Relaxed surfaces of Si4O7Te (Cmc21)

Miller indices refer to the conventional cell with roughly a = 19.7 Å, b = 22.4 Å, c = 5.0 Å. A slab's termination, or an adsorbate's site, needn't be the most stable one. Unless it was free, the lattice is the bulk crystal's, which may come from another functional.

A (331) slab (84 O, 48 Si and 12 Te atoms), relaxed in r2SCAN with the first 74 atoms held:
144
Lattice="14.8923 0 0 2.2983 21.0753 0 0 0 27.5774" pbc="T T F"
O 1.977 2.094 11.441
Te 7.723 3.283 11.44
O 5.615 0.524 11.524
Si 2.955 3.378 11.524
O 1.396 7.565 11.507
O 4.487 2.903 11.622
Te 3.685 10.178 11.573
Si 15.2 13.077 11.62
O 4.048 20.553 11.552
Si 3.519 17.112 11.711
Si 7.811 19.989 11.722
O 9.259 0.251 11.794
O 14.087 6.098 11.769
O 10.815 2.342 12.018
Si 11.467 19.723 12.009
Si 12.383 2.68 12.103
O 15.214 19.006 12.108
Si 5.723 2.012 12.16
O 6.376 19.589 12.342
Si 9.379 1.733 12.434
O 1.58 13.716 12.393
Si 1.99 8.659 12.549
O 3.104 15.834 12.591
O 12.539 4.16 12.718
O 4.129 18.221 12.706
Si 4.808 19.683 12.677
O 2.563 4.24 12.832
O 12.703 19.207 12.912
O 13.143 1.577 13.001
Si 13.672 5.251 13.069
O 15.611 9.448 13.169
Te 13.506 12.14 13.164
Te 9.467 19.035 13.297
Si 2.168 14.817 13.425
Si 14.236 19.121 13.389
O 14.951 4.458 13.649
O 2.794 7.885 13.717
O 5.633 1.838 13.768
O 9.278 1.575 14.048
Si 1.591 4.367 14.119
O 15.794 15.609 14.065
O 4.652 20.335 14.141
O 13.062 6.273 14.153
Si 15.023 10.506 14.242
O 14.627 20.451 14.218
Si 13.301 0.665 14.314
O 14.396 17.826 14.328
O 14.834 0.198 14.416
O 5.615 4.125 15.035
O 1.977 5.695 14.952
Te 7.723 6.884 14.951
Si 2.955 6.978 15.035
O 1.396 11.166 15.019
O 1.749 3.079 15.064
O 4.487 6.504 15.133
Te 3.685 13.779 15.084
Si 15.2 16.678 15.131
Si 5.513 2.515 15.233
Si 3.519 20.713 15.223
O 9.259 3.852 15.305
O 14.087 9.699 15.28
Si 9.169 2.249 15.52
O 10.815 5.943 15.529
O 12.915 1.532 15.62
Si 12.383 6.281 15.615
Si 5.723 5.613 15.672
O 4.078 2.115 15.853
Si 9.379 5.334 15.945
O 16.472 17.317 15.905
Si 1.99 12.26 16.06
O 3.104 19.435 16.103
O 1.83 0.747 16.217
Si 2.509 2.208 16.189
O 12.539 7.761 16.229
O 15.038 20.242 7.1
Si 11.977 16.246 7.713
Si 0.924 1.841 7.948
O 1.262 3.559 8.205
O 11.461 17.638 8.341
O 14.248 1.9 8.42
O 12.748 19.912 8.514
Si 14.406 20.143 8.504
Te 9.165 20.225 8.729
O 12.99 15.674 8.987
Si 11.464 19.128 9.033
O 1.757 1.009 9.139
Si 1.485 4.619 9.323
O 15.089 18.94 9.448
O 12.266 0.403 9.49
O 15.516 5.886 9.617
Te 13.755 8.857 9.695
Si 13.487 1.388 9.754
O 2.75 4.373 10.246
Si 13.96 15.597 10.206
O 8.176 19.373 10.251
O 12.985 2.687 10.608
O 15.617 11.942 10.64
O 4.586 16.724 10.617
O 11.568 18.89 10.633
O 14.615 0.713 10.72
Si 1.328 0.773 10.704
Si 14.942 7.046 10.743
O 14.641 16.832 10.835
Si 15.584 18.212 10.765
O 14.221 14.244 10.906
O 2.188 17.729 10.933
O 2.58 7.866 16.335
Si 13.927 8.502 16.27
O 10.399 1.75 16.43
O 15.591 13.232 16.393
O 13.248 5.259 16.492
Te 7.166 1.576 16.819
Te 14.365 14.762 16.751
Si 11.934 1.827 16.869
Si 2.217 18.383 16.961
O 5.509 5.424 17.273
O 15.047 8.03 17.251
O 2.56 11.464 17.326
O 15.735 19.39 17.334
O 9.021 5.129 17.531
O 2.343 2.928 17.628
O 12.316 3.148 17.642
Si 1.773 8.019 17.699
O 12.09 0.539 17.907
Si 13.24 4.492 17.986
O 14.788 3.812 18.083
Si 15.557 20.634 18.249
O 4.517 10.205 18.446
Si 5.895 9.37 18.456
Si 5.736 6.233 18.646
O 2.068 6.626 18.552
O 5.294 7.781 18.629
O 2.061 9.261 18.609
Si 1.179 3.167 18.736
Si 2.951 10.728 18.751
Te 3.26 17.754 19.016
Te 8.261 6 19.138
O 12.829 5.382 19.16
Si 2.871 5.478 19.252
O 4.416 5.553 19.54
O 16.442 21.03 19.467
O 0.956 1.815 19.578
O 2.006 4.262 19.727
Si 0.73 0.317 20.254

A (021) slab (84 O, 48 Si and 12 Te atoms), relaxed in r2SCAN with the first 61 atoms held:
144
Lattice="15.7187 0 0 -3.7868 15.2557 0 0 0 29.1738" pbc="T T F"
Si -0.826 4.291 11.467
Si 7.569 15.024 11.467
O -0.116 8.267 11.726
O 3.88 13.377 11.726
O 12.443 0.909 11.822
O 14.047 2.96 11.822
O 0.092 12.222 11.883
O 15.047 0.525 12.067
Si 13.808 1.494 12.436
O 0.06 4.751 12.743
O 7.335 14.053 12.743
O 2.982 1.752 12.852
O 10.95 11.94 12.852
Si -0.037 8.679 13.294
Si 0.706 11.742 13.298
Si 3.5 13.201 13.294
O 0.641 10.14 13.417
O 2.245 12.191 13.417
O -1.561 8.717 13.841
O 3.095 14.671 13.841
O 13.689 1.587 14.045
Si 3.297 1.062 14.274
Si 0.134 5.149 14.31
Si 11.695 11.8 14.274
O -2.76 12.802 14.264
Si 6.967 13.885 14.31
O -1.158 14.85 14.264
O 4.879 0.951 14.529
O 12.184 10.291 14.529
O -0.155 12.415 14.488
Te 1.438 7.227 14.653
Te 5.265 12.119 14.653
O 10.333 0.095 14.871
O 14.329 5.205 14.871
Si -1.392 13.383 14.872
Si 6.286 0.338 15.029
Si 13.118 9.074 15.029
O 0.974 4.005 15.078
O 8.28 13.345 15.078
O 2.673 1.994 15.43
Te 7.721 2.312 15.447
Te 11.548 7.205 15.447
O 10.641 12.181 15.43
Si 14.293 1.115 15.469
O 0.111 1.564 15.596
O 10.441 14.771 15.596
Si 1.271 2.647 15.883
Si 9.669 13.385 15.883
Si 9.746 1.027 16.063
Si 13.283 5.549 16.063
O -1.726 9.526 16.322
O 2.271 14.636 16.322
O 10.834 2.168 16.417
O 12.438 4.219 16.417
O -1.517 13.481 16.479
O 13.438 1.784 16.663
Si 12.199 2.753 17.032
O 9.513 0.056 17.339
O 14.169 6.01 17.339
O 1.373 3.011 17.448
O 9.34 13.198 17.448
O 2.01 9.129 8.119
O 3.557 11.106 8.119
O 2.088 4.298 8.245
O 8.264 12.194 8.245
Te 3.223 5.859 9.121
Te 7.022 10.716 9.121
Si 1.74 7.947 9.183
Si 4.638 11.652 9.183
O 0.204 7.455 9.329
O 4.745 13.261 9.329
O 15.225 0.386 9.371
Si 2.718 10.168 9.352
Si -2.368 10.525 9.717
O -1.131 11.534 9.671
O 0.465 13.575 9.671
Si 1.146 15.019 9.717
Si 1.743 3.862 9.754
Si 8.603 12.634 9.754
O -1.913 8.995 9.915
O 1.48 11.136 9.862
O 2.741 14.945 9.915
O 0.259 4.038 10.269
Si 0.274 12.08 10.277
O 8.075 14.032 10.269
Si -0.954 7.784 10.432
O 2.527 8.728 10.367
O 4.07 10.701 10.367
Si 4.148 14.306 10.432
O 2.583 2.729 10.458
O 9.905 12.091 10.458
Si -3.696 15.185 10.716
O 4.279 0.773 10.787
Te 9.357 1.037 10.76
Te 13.18 5.924 10.76
O 12.212 10.917 10.787
O 1.695 0.286 11.01
O 12.062 13.542 11.01
Si 2.827 1.339 11.299
Si 11.313 12.19 11.299
Si -1.543 9.906 17.885
Si -0.891 12.991 17.903
Si 1.946 14.367 17.885
O -0.905 11.371 17.968
O 0.678 13.395 17.968
O 5.377 0.565 18.521
O 12.679 9.901 18.521
O 1.236 0.71 18.655
O 12.108 2.824 18.651
O 11.541 13.885 18.655
Si 1.796 2.192 18.805
Si -1.061 6.264 18.849
Si 10.237 12.984 18.805
Si 5.597 14.776 18.849
O 3.425 2.183 18.95
O 10.639 11.406 18.95
Te 0.062 8.462 19.111
Te 3.734 13.157 19.111
O -1.669 13.599 19.145
O 0.042 5.113 19.152
O 6.98 13.983 19.152
O 12.891 0.431 19.283
O 14.62 2.64 19.283
Si 4.82 1.674 19.533
Si 13.191 1.977 19.542
Si 11.468 10.174 19.533
Si -2.945 14.597 19.522
O 9.352 0.772 19.914
O 13.436 5.993 19.914
Si -0.173 3.768 20.042
Si 8.234 14.516 20.042
O 1.262 3.04 20.099
O 9.285 13.298 20.099
O -3.269 14.851 21.009
O 12.819 2.268 21.106
Te 5.961 2.402 21.395
O -0.963 4.271 21.386
Te 11.037 8.892 21.395
O 7.555 15.161 21.386
Si 9.891 0.745 21.487
Si 13.591 5.477 21.487
Si 11.631 3.197 21.551
O 10.284 2.414 21.815
O 12.067 4.693 21.815

A (001) slab (84 O, 48 Si and 12 Te atoms), relaxed in r2SCAN with the first 56 atoms held:
144
Lattice="14.8923 0 0 -2.2983 14.7139 0 0 0 29.2117" pbc="T T F"
O 1.83 2.668 12.022
O 10.24 12.494 12.022
O 12.915 1.692 12.167
O 0.265 12.52 12.16
Si 5.513 0.729 12.601
Si 9.169 1.12 12.611
Si 12.902 5.482 12.611
Si 12.724 9.154 12.601
O 4.078 1.452 12.748
O 11.788 10.461 12.748
O 1.749 0.214 12.886
O 10.405 2.127 12.872
O 12.098 4.105 12.872
O 12.652 12.952 12.886
Si 2.509 1.627 13.049
Te 7.169 2.523 13.017
Te 11.208 7.242 13.017
Si 11.374 11.984 13.049
Si 11.937 2.529 13.143
Si -0.707 13.352 13.149
O -0.718 5.589 13.608
O -0.902 9.249 13.615
O 3.316 14.177 13.615
O 6.961 14.561 13.608
O 2.354 2.22 14.537
O 10.764 12.046 14.537
O 12.329 2.194 14.674
O -0.321 13.022 14.682
Si -0.13 5.56 15.116
Si -0.308 9.232 15.125
Si 3.425 13.594 15.125
Si 7.081 13.985 15.116
O 0.806 4.253 15.262
O 8.516 13.261 15.262
O -0.058 1.761 15.401
O 0.496 10.609 15.387
O 2.189 12.587 15.387
O 10.845 14.5 15.401
Te 1.386 7.472 15.532
Te 5.425 12.191 15.532
Si 1.22 2.73 15.563
Si 10.085 13.087 15.563
Si 13.301 1.362 15.664
Si 0.657 12.185 15.658
O 5.633 0.153 16.123
O 9.278 0.536 16.13
O 13.496 5.465 16.13
O 13.313 9.125 16.123
O 1.83 2.668 17.052
O 10.24 12.494 17.052
O 12.915 1.692 17.196
O 0.265 12.52 17.189
Si 5.513 0.729 17.631
Si 9.169 1.12 17.64
Si 12.902 5.482 17.64
Si 12.724 9.154 17.631
Si 5.351 0.18 7.113
Te 7.329 2.436 7.113
Te 11.318 7.097 7.113
Si 13.242 9.4 7.113
O 0.326 12.468 7.217
O 13.37 1.303 7.4
O 4.152 1.367 7.749
O 10.701 1.903 7.67
O 12.365 3.847 7.67
O 11.884 10.401 7.749
Si 9.243 1.359 7.856
Si 12.678 5.372 7.856
O 1.683 0.24 7.971
Si 12.309 2.211 8.02
O 12.617 13.014 7.971
Si -0.619 13.277 8.1
Si 2.728 1.318 8.357
Si 11.713 11.815 8.357
O -0.811 5.632 8.604
O -0.902 9.184 8.579
O 3.381 14.188 8.579
O 6.904 14.646 8.604
O 2.332 2.38 9.448
O 10.603 12.043 9.448
O 12.296 2.222 9.695
O -0.419 13.105 9.745
Si -0.145 5.609 10.095
Si -0.319 9.25 10.072
Si 3.406 13.601 10.072
Si 7.03 13.992 10.095
O 0.769 4.283 10.245
O 8.481 13.293 10.245
O 0.454 10.64 10.34
O 2.152 12.623 10.34
O -0.043 1.748 10.405
O 10.861 14.486 10.405
Te 1.389 7.49 10.502
Te 5.408 12.186 10.502
Si 13.291 1.371 10.62
Si 1.171 2.769 10.557
Si 0.617 12.218 10.607
Si 10.038 13.13 10.557
O 5.627 0.153 11.093
O 9.246 0.552 11.098
O 13.476 5.493 11.098
O 13.311 9.131 11.093
O 4.064 1.465 17.796
O 11.773 10.473 17.796
O 1.737 0.207 18.006
O 10.43 2.083 18.024
Te 7.176 2.554 17.998
O 12.145 4.087 18.024
Te 11.178 7.23 17.998
O 12.658 12.966 18.006
Si 2.505 1.635 18.107
Si 11.366 11.987 18.107
Si 11.974 2.498 18.225
Si -0.69 13.338 18.196
O -0.649 5.846 18.533
O 6.717 14.452 18.533
O -0.911 9.197 18.653
O 3.366 14.194 18.653
O -0.405 3.519 19.261
O 9.055 14.571 19.261
O 2.12 2.27 19.555
O 10.679 12.269 19.555
O -0.144 12.87 19.666
O 12.442 2.098 19.791
Si -0.281 5.085 19.924
Si 7.527 14.206 19.924
Si 0.841 2.978 20.17
Si 0.99 11.9 20.185
Si 9.781 13.424 20.17
Si -0.878 9.569 20.269
Si 3.004 14.105 20.269
O 0.67 10.382 20.398
O 2.44 12.45 20.398
Si 13.461 1.225 20.604
O 1.101 4.495 20.734
O 8.323 12.932 20.734
O 4.236 0.366 20.784
O 12.887 10.472 20.784
O -0.016 1.785 21.044
O 10.828 14.455 21.044
O 8.984 0.293 21.056
O 13.691 5.792 21.056
Te -0.147 7.464 21.645
Te 5.197 13.707 21.645

A (311) slab (84 O, 48 Si and 12 Te atoms), relaxed in r2SCAN with the first 77 atoms held:
144
Lattice="15.7187 0 0 -1.0413 17.9411 0 0 0 29.0464" pbc="T T F"
Si 2.945 3.065 11.432
O 4.046 11.711 11.57
O 14.191 17.68 11.583
Te 14.53 5.663 11.677
O 1.421 3.461 11.812
Te 9.094 11.52 11.826
O 1.432 7.882 11.97
Si 2.158 16.483 12.15
O 14.811 12.793 12.197
Si 10.517 15.73 12.175
O 12.207 12.359 12.336
O 11.83 16.665 12.252
Si 2.644 11.641 12.362
O 6.645 14.867 12.48
O 3.623 2.225 12.634
Si 0.381 4.147 12.847
Si 13.219 17.259 12.798
O 2.347 10.153 12.89
O 2.392 15.077 12.888
Si 13.572 12.457 13.179
Si 1.507 8.831 13.278
O 2.033 17.655 13.253
O 15.166 2.983 13.462
O 2.745 12.611 13.643
O 13.932 0.639 13.656
O -0.017 9.227 13.68
O 10.096 15.223 13.661
O 13.991 16.151 13.679
Si 3.688 1.109 13.789
O 13.811 11.046 13.912
Si 6.049 15.189 13.949
O 1.256 4.85 14.021
Si 3.06 14.145 14.023
O 5.821 16.795 14.04
O 4.642 14.413 14.1
O 5.227 0.913 14.21
O 13.453 13.633 14.279
Si 14.677 1.822 14.459
Si 14.656 9.923 14.707
Si 14.057 15.03 14.827
Si 6.482 0.172 14.908
Te 8.247 1.909 14.946
O 2.828 1.592 15.068
Te 2.811 7.766 15.094
Si 9.51 15.543 15.14
O 0.222 1.173 15.222
O 9.276 17.144 15.21
Si 1.336 5.792 15.34
O -0.125 14.84 15.253
O 13.623 2.466 15.491
O 2.436 14.437 15.478
Te 12.921 8.39 15.585
O -0.188 6.188 15.72
Te 7.485 14.247 15.734
O -0.177 10.608 15.878
Si 9.949 0.515 16.083
Si 1.59 1.269 16.058
O 13.201 15.519 16.105
O 11.262 1.451 16.16
O 10.597 15.085 16.244
Si 1.034 14.368 16.27
O 5.036 17.593 16.388
O 2.014 4.952 16.542
Si 12.651 2.044 16.706
Si 14.491 6.873 16.755
O 0.738 12.88 16.798
O 0.783 17.803 16.796
Si 11.962 15.183 17.087
O 1.465 2.441 17.161
Si -0.102 11.558 17.186
O 13.557 5.71 17.37
O 9.528 0.008 17.569
O 13.423 0.936 17.587
O 12.322 3.366 17.564
O 14.092 11.954 17.588
O 1.136 15.338 17.551
Si 2.079 3.836 17.697
Te 2.98 0.262 6.747
Si 14.053 10.66 6.777
Te 10.77 13.509 6.752
O 15.074 9.701 7.836
O 13.45 11.612 7.913
O 13.916 14.11 8.017
Si 12.595 13.055 8.164
O 0.84 15.275 8.301
Si 2.144 16.251 8.381
O 3.46 15.306 8.826
Si -0.58 14.628 8.909
Si 2.477 0.823 9.179
Si -0.327 9.564 9.363
O 0.965 0.391 9.605
O 2.277 17.408 9.561
O 0.133 8.123 9.788
O 12.201 12.774 9.778
O -0.1 13.339 9.755
O 14.547 15.848 9.793
O 2.938 2.082 10.096
O 5.796 14.807 10.13
O 1.864 6.011 10.168
Si 4.297 15.314 10.205
O -0.52 10.749 10.374
Si -0.489 17.078 10.556
Te 8.694 16.575 10.66
Te 3.7 5.416 10.767
Si 0.754 6.97 10.854
Si -0.052 12.281 10.941
O 7.921 13.05 10.956
Si 11.279 12.86 11.107
Si 7.247 14.503 11.05
O 3.661 16.308 11.291
O 0.786 16.434 11.343
O 1.42 12.085 11.399
O 10.929 14.405 11.351
Si 5.54 0.049 17.849
O -0.349 7.802 17.766
O 12.212 13.742 17.795
O 14.873 3.31 17.881
Si 1.53 16.861 17.924
O 4.972 1.565 17.982
Si 13.559 4.283 18.094
O 3.145 17.075 18.056
O 3.611 3.692 18.163
O 11.984 16.353 18.177
Si 13.193 12.792 18.629
Si 12.694 17.732 18.664
O 14.319 17.758 18.733
Si 4.941 3 18.825
Te 0.325 9.433 18.753
Te 7.987 0.012 18.94
O 1.199 4.365 18.981
Si 15.462 3.761 19.36
O 0.931 17.005 19.427
O 14.056 4.6 19.653
Si -0.535 17.288 20.03
O 13.276 12.706 20.134
O 12.235 17.787 20.236
O -0.038 2.762 20.59
O 14.242 16.18 20.77
O 2.689 2.37 20.927
O 0.761 0.432 21.212
Si 12.703 16.587 21.332
Si 1.132 1.974 21.367
Si 3.016 2.903 22.515
O 1.419 2.485 22.906
